Relaxed point defects in PtAs (P-3m1)

Each is one defect in a periodic cell, named by the atoms that it adds and removes. Nearby atoms may have rearranged, and its site needn't be the most stable one. Unless it was free, the lattice is the bulk crystal's, which may come from another functional.

One interstitial Zn atom (As36Pt36Zn), relaxed in r2SCAN with the lattice free:
73
Lattice="-5.7979 -10.0423 0 -5.7979 10.0423 0 0 -26.7795 -12.0471" pbc="T T T"
Pt -3.862 -31.147 -11.287
Pt -5.709 -27.947 -11.287
Pt -2.014 -27.947 -11.287
Pt -5.76 -34.612 -11.169
Pt -7.741 -31.253 -11.223
Pt -9.66 -27.858 -11.169
Pt -7.761 -24.57 -11.169
Pt -3.862 -24.534 -11.223
Pt -5.781 -21.211 -11.223
As -5.819 -30.144 -10.281
As -7.565 -26.875 -10.295
As -3.862 -26.753 -10.281
As -5.806 -23.441 -10.281
As -1.918 -23.441 -10.281
As -9.66 -23.248 -10.295
As -7.702 -20.101 -10.281
As -3.862 -20.074 -10.281
As -5.956 -16.833 -10.295
Zn -3.862 -15.624 -9.521
As -5.781 -23.426 -7.777
As -7.732 -20.084 -7.775
As -3.862 -20.103 -7.777
As -9.66 -16.745 -7.775
As -7.741 -13.384 -7.777
As -5.789 -10.042 -7.775
As -5.883 -16.79 -7.748
As -1.841 -16.79 -7.748
As -3.862 -13.29 -7.748
Pt -3.862 -15.624 -6.963
Pt -5.792 -19 -6.82
Pt -7.751 -15.607 -6.82
Pt -9.66 -12.276 -6.82
Pt -5.821 -12.264 -6.82
Pt -1.903 -12.264 -6.82
Pt -7.729 -8.958 -6.82
Pt -3.862 -8.929 -6.833
Pt -5.77 -5.565 -6.82
Pt -5.788 -21.206 -5.177
Pt -7.727 -17.855 -5.195
Pt -3.862 -17.827 -5.232
Pt -9.66 -14.501 -5.177
Pt -5.77 -14.522 -5.232
Pt -1.954 -14.522 -5.232
Pt -7.733 -11.164 -5.177
Pt -3.862 -11.161 -5.195
Pt -5.795 -7.813 -5.195
As -5.791 -16.738 -4.257
As -7.7 -13.408 -4.27
As -3.862 -13.396 -4.257
As -9.66 -10.013 -4.27
As -5.794 -10.045 -4.257
As -1.929 -10.045 -4.257
As -7.73 -6.695 -4.257
As -3.862 -6.697 -4.257
As -5.822 -3.365 -4.27
As -5.79 -10.042 -1.751
As -3.862 -6.702 -1.751
As -5.828 -3.369 -1.759
As -1.895 -3.369 -1.759
As -7.731 0 -1.751
As -3.862 0.037 -1.759
As -7.724 -6.699 -1.747
As -9.66 -3.346 -1.747
As -5.798 3.343 -1.747
Pt -3.862 -2.234 -0.921
Pt -5.795 -5.595 -0.795
Pt -7.739 -2.228 -0.795
Pt -9.66 1.114 -0.812
Pt -5.806 1.121 -0.795
Pt -1.918 1.121 -0.795
Pt -7.726 4.447 -0.795
Pt -3.862 4.461 -0.822
Pt -5.782 7.815 -0.795
